Relaxed surfaces of OTi3Cu16 (P-3)

Miller indices refer to the conventional cell with roughly a = 5.1 Å, c = 21.2 Å. A slab's termination, or an adsorbate's site, needn't be the most stable one. Unless it was free, the lattice is the bulk crystal's, which may come from another functional.

A (0001) slab with H added as an adsorbate (32 Cu, 1 H, 2 O and 6 Ti atoms), relaxed in RPBE with the first 32 atoms held:
41
Lattice="5.2026 0 0 -2.6013 4.5056 0 0 0 34.377" pbc="T T F"
Cu 3.835 0.625 6.113
Cu 1.225 0.872 6.113
Cu 2.744 3.009 6.113
Cu 0 3.004 6.26
Ti -0.852 1.55 8.367
Ti 1.684 2.993 8.367
Ti -0.833 4.468 8.367
O 2.601 1.502 9.508
O 0 3.004 9.648
Ti 3.42 0.044 10.778
Ti 0.929 1.522 10.778
Ti 3.455 2.94 10.778
Cu 2.601 1.502 12.983
Cu -0.151 1.503 13.056
Cu 1.375 3.623 13.056
Cu -1.224 3.885 13.056
Cu 3.878 0.725 15.19
Cu 1.29 0.785 15.19
Cu 0 3.004 15.19
Cu 2.636 2.996 15.19
Cu 0 0 17.303
Cu -1.296 2.248 17.309
Cu 1.303 2.259 17.309
Cu -0.007 4.504 17.309
Cu 0 1.501 19.424
Cu 2.601 1.502 19.424
Cu -1.301 3.754 19.424
Cu 1.301 3.755 19.424
Cu 1.301 0.75 21.543
Cu 3.903 0.751 21.543
Cu 0 3.004 21.544
Cu 2.601 3.004 21.543
Cu 1.296 2.247 23.622
Cu 3.9 2.248 23.622
Cu 2.598 4.503 23.62
Cu -0.002 4.501 23.721
Cu -0.005 1.494 25.688
Cu 2.597 1.498 25.791
Cu -1.309 3.745 25.791
Cu 1.298 3.745 25.79
H 2.597 3.001 26.693

A (0001) slab with H added as an adsorbate (32 Cu, 1 H, 2 O and 6 Ti atoms), relaxed in RPBE with the first 33 atoms held:
41
Lattice="5.2026 0 0 -2.6013 4.5056 0 0 0 34.377" pbc="T T F"
Cu 0 1.502 6.134
Cu 2.601 1.502 6.133
Cu -1.301 3.754 6.134
Cu 1.3 3.755 6.134
Cu 0 0 8.23
Cu 2.602 0 8.229
Cu -1.301 2.254 8.229
Cu 1.3 2.252 8.229
Cu 1.301 0.75 10.334
Cu 3.903 0.751 10.334
Cu 0 3.004 10.333
Cu 2.601 3.004 10.334
Cu 0 1.501 12.453
Cu 2.601 1.502 12.453
Cu -1.301 3.754 12.453
Cu 1.301 3.755 12.453
Cu 0 0 14.574
Cu -1.296 2.248 14.568
Cu 1.303 2.259 14.568
Cu -0.007 4.504 14.568
Cu 3.878 0.725 16.687
Cu 1.29 0.785 16.687
Cu 0 3.004 16.687
Cu 2.636 2.996 16.687
Cu -0.151 1.503 18.821
Cu 1.375 3.623 18.821
Cu -1.224 3.885 18.821
Cu 2.601 1.502 18.894
Ti 3.42 0.044 21.099
Ti 0.929 1.522 21.099
Ti 3.455 2.94 21.099
O 0 3.004 22.229
O 2.601 1.502 22.369
Ti -0.839 1.479 23.399
Ti -0.838 4.46 23.487
Ti 1.682 2.931 23.639
Cu 0.489 0.742 25.634
Cu -0.795 2.937 25.635
Cu 3.128 0.702 25.654
Cu 1.842 2.976 26.112
H -0.805 1.454 26.643

A (0001) slab with H added as an adsorbate (32 Cu, 1 H, 2 O and 6 Ti atoms), relaxed in RPBE with the first 33 atoms held:
41
Lattice="5.2026 0 0 -2.6013 4.5056 0 0 0 34.377" pbc="T T F"
Cu 0 1.502 6.134
Cu 2.601 1.502 6.133
Cu -1.301 3.754 6.134
Cu 1.3 3.755 6.134
Cu 0 0 8.23
Cu 2.602 0 8.229
Cu -1.301 2.254 8.229
Cu 1.3 2.252 8.229
Cu 1.301 0.75 10.334
Cu 3.903 0.751 10.334
Cu 0 3.004 10.333
Cu 2.601 3.004 10.334
Cu 0 1.501 12.453
Cu 2.601 1.502 12.453
Cu -1.301 3.754 12.453
Cu 1.301 3.755 12.453
Cu 0 0 14.574
Cu -1.296 2.248 14.568
Cu 1.303 2.259 14.568
Cu -0.007 4.504 14.568
Cu 3.878 0.725 16.687
Cu 1.29 0.785 16.687
Cu 0 3.004 16.687
Cu 2.636 2.996 16.687
Cu -0.151 1.503 18.821
Cu 1.375 3.623 18.821
Cu -1.224 3.885 18.821
Cu 2.601 1.502 18.894
Ti 3.42 0.044 21.099
Ti 0.929 1.522 21.099
Ti 3.455 2.94 21.099
O 0 3.004 22.229
O 2.601 1.502 22.369
Ti -0.849 1.558 23.5
Ti 1.676 2.991 23.5
Ti -0.827 4.462 23.5
Cu 3.814 0.591 25.718
Cu 1.206 0.907 25.718
Cu 0 3.004 25.668
Cu 2.784 3.007 25.718
H 0 3.004 27.214

A (0001) slab (32 Cu, 2 O and 6 Ti atoms), relaxed in RPBE with the first 33 atoms held:
40
Lattice="5.2026 0 0 -2.6013 4.5056 0 0 0 34.377" pbc="T T F"
Cu 0 1.502 6.134
Cu 2.601 1.502 6.133
Cu -1.301 3.754 6.134
Cu 1.3 3.755 6.134
Cu 0 0 8.23
Cu 2.602 0 8.229
Cu -1.301 2.254 8.229
Cu 1.3 2.252 8.229
Cu 1.301 0.75 10.334
Cu 3.903 0.751 10.334
Cu 0 3.004 10.333
Cu 2.601 3.004 10.334
Cu 0 1.501 12.453
Cu 2.601 1.502 12.453
Cu -1.301 3.754 12.453
Cu 1.301 3.755 12.453
Cu 0 0 14.574
Cu -1.296 2.248 14.568
Cu 1.303 2.259 14.568
Cu -0.007 4.504 14.568
Cu 3.878 0.725 16.687
Cu 1.29 0.785 16.687
Cu 0 3.004 16.687
Cu 2.636 2.996 16.687
Cu -0.151 1.503 18.821
Cu 1.375 3.623 18.821
Cu -1.224 3.885 18.821
Cu 2.601 1.502 18.894
Ti 3.42 0.044 21.099
Ti 0.929 1.522 21.099
Ti 3.455 2.94 21.099
O 0 3.004 22.229
O 2.601 1.502 22.369
Ti -0.841 1.469 23.402
Ti -0.875 4.466 23.404
Ti 1.676 2.922 23.739
Cu 0.481 0.721 25.572
Cu 3.09 0.666 25.577
Cu -0.838 2.951 25.576
Cu 1.81 2.963 26.206

A (0001) slab with Cl added as an adsorbate (1 Cl, 32 Cu, 2 O and 6 Ti atoms), relaxed in RPBE with the first 33 atoms held:
41
Lattice="5.2026 0 0 -2.6013 4.5056 0 0 0 34.377" pbc="T T F"
Cu 0 1.502 6.134
Cu 2.601 1.502 6.133
Cu -1.301 3.754 6.134
Cu 1.3 3.755 6.134
Cu 0 0 8.23
Cu 2.602 0 8.229
Cu -1.301 2.254 8.229
Cu 1.3 2.252 8.229
Cu 1.301 0.75 10.334
Cu 3.903 0.751 10.334
Cu 0 3.004 10.333
Cu 2.601 3.004 10.334
Cu 0 1.501 12.453
Cu 2.601 1.502 12.453
Cu -1.301 3.754 12.453
Cu 1.301 3.755 12.453
Cu 0 0 14.574
Cu -1.296 2.248 14.568
Cu 1.303 2.259 14.568
Cu -0.007 4.504 14.568
Cu 3.878 0.725 16.687
Cu 1.29 0.785 16.687
Cu 0 3.004 16.687
Cu 2.636 2.996 16.687
Cu -0.151 1.503 18.821
Cu 1.375 3.623 18.821
Cu -1.224 3.885 18.821
Cu 2.601 1.502 18.894
Ti 3.42 0.044 21.099
Ti 0.929 1.522 21.099
Ti 3.455 2.94 21.099
O 0 3.004 22.229
O 2.601 1.502 22.369
Ti 1.725 3.066 23.391
Ti -0.889 4.492 23.446
Ti -0.893 1.574 23.654
Cu 1.641 1.631 25.511
Cu -2.237 3.905 25.597
Cu 0.391 3.907 25.609
Cu -0.959 1.733 26.207
Cl 1.666 4.412 27.704

A (0001) slab with Cl added as an adsorbate (1 Cl, 32 Cu, 2 O and 6 Ti atoms), relaxed in RPBE with the first 33 atoms held:
41
Lattice="5.2026 0 0 -2.6013 4.5056 0 0 0 34.377" pbc="T T F"
Cu 0 1.502 6.134
Cu 2.601 1.502 6.133
Cu -1.301 3.754 6.134
Cu 1.3 3.755 6.134
Cu 0 0 8.23
Cu 2.602 0 8.229
Cu -1.301 2.254 8.229
Cu 1.3 2.252 8.229
Cu 1.301 0.75 10.334
Cu 3.903 0.751 10.334
Cu 0 3.004 10.333
Cu 2.601 3.004 10.334
Cu 0 1.501 12.453
Cu 2.601 1.502 12.453
Cu -1.301 3.754 12.453
Cu 1.301 3.755 12.453
Cu 0 0 14.574
Cu -1.296 2.248 14.568
Cu 1.303 2.259 14.568
Cu -0.007 4.504 14.568
Cu 3.878 0.725 16.687
Cu 1.29 0.785 16.687
Cu 0 3.004 16.687
Cu 2.636 2.996 16.687
Cu -0.151 1.503 18.821
Cu 1.375 3.623 18.821
Cu -1.224 3.885 18.821
Cu 2.601 1.502 18.894
Ti 3.42 0.044 21.099
Ti 0.929 1.522 21.099
Ti 3.455 2.94 21.099
O 0 3.004 22.229
O 2.601 1.502 22.369
Ti -0.835 1.526 23.444
Ti 1.777 3.078 23.382
Ti -0.793 4.487 23.653
Cu 0.608 2.354 25.51
Cu 4.551 0.11 25.593
Cu 3.233 2.42 25.597
Cu 2.034 0.199 26.197
Cl -2.131 3.759 27.698

A (0001) slab with Cl added as an adsorbate (1 Cl, 32 Cu, 2 O and 6 Ti atoms), relaxed in RPBE with the first 33 atoms held:
41
Lattice="5.2026 0 0 -2.6013 4.5056 0 0 0 34.377" pbc="T T F"
Cu 0 1.502 6.134
Cu 2.601 1.502 6.133
Cu -1.301 3.754 6.134
Cu 1.3 3.755 6.134
Cu 0 0 8.23
Cu 2.602 0 8.229
Cu -1.301 2.254 8.229
Cu 1.3 2.252 8.229
Cu 1.301 0.75 10.334
Cu 3.903 0.751 10.334
Cu 0 3.004 10.333
Cu 2.601 3.004 10.334
Cu 0 1.501 12.453
Cu 2.601 1.502 12.453
Cu -1.301 3.754 12.453
Cu 1.301 3.755 12.453
Cu 0 0 14.574
Cu -1.296 2.248 14.568
Cu 1.303 2.259 14.568
Cu -0.007 4.504 14.568
Cu 3.878 0.725 16.687
Cu 1.29 0.785 16.687
Cu 0 3.004 16.687
Cu 2.636 2.996 16.687
Cu -0.151 1.503 18.821
Cu 1.375 3.623 18.821
Cu -1.224 3.885 18.821
Cu 2.601 1.502 18.894
Ti 3.42 0.044 21.099
Ti 0.929 1.522 21.099
Ti 3.455 2.94 21.099
O 0 3.004 22.229
O 2.601 1.502 22.369
Ti -0.856 1.549 23.498
Ti 1.688 2.99 23.498
Ti -0.832 4.472 23.498
Cu 0 3.004 25.542
Cu 3.83 0.624 25.77
Cu 1.227 0.876 25.77
Cu 2.747 3.005 25.77
Cl 0 0 27.723

A (0001) slab with Cl added as an adsorbate (1 Cl, 32 Cu, 2 O and 6 Ti atoms), relaxed in RPBE with the first 33 atoms held:
41
Lattice="5.2026 0 0 -2.6013 4.5056 0 0 0 34.377" pbc="T T F"
Cu 0 1.502 6.134
Cu 2.601 1.502 6.133
Cu -1.301 3.754 6.134
Cu 1.3 3.755 6.134
Cu 0 0 8.23
Cu 2.602 0 8.229
Cu -1.301 2.254 8.229
Cu 1.3 2.252 8.229
Cu 1.301 0.75 10.334
Cu 3.903 0.751 10.334
Cu 0 3.004 10.333
Cu 2.601 3.004 10.334
Cu 0 1.501 12.453
Cu 2.601 1.502 12.453
Cu -1.301 3.754 12.453
Cu 1.301 3.755 12.453
Cu 0 0 14.574
Cu -1.296 2.248 14.568
Cu 1.303 2.259 14.568
Cu -0.007 4.504 14.568
Cu 3.878 0.725 16.687
Cu 1.29 0.785 16.687
Cu 0 3.004 16.687
Cu 2.636 2.996 16.687
Cu -0.151 1.503 18.821
Cu 1.375 3.623 18.821
Cu -1.224 3.885 18.821
Cu 2.601 1.502 18.894
Ti 3.42 0.044 21.099
Ti 0.929 1.522 21.099
Ti 3.455 2.94 21.099
O 0 3.004 22.229
O 2.601 1.502 22.369
Ti -0.849 1.56 23.504
Ti 1.675 2.991 23.504
Ti -0.826 4.461 23.504
Cu 3.819 0.601 25.711
Cu 1.212 0.898 25.711
Cu 0 3.004 25.661
Cu 2.773 3.007 25.711
Cl 0 3.004 27.881
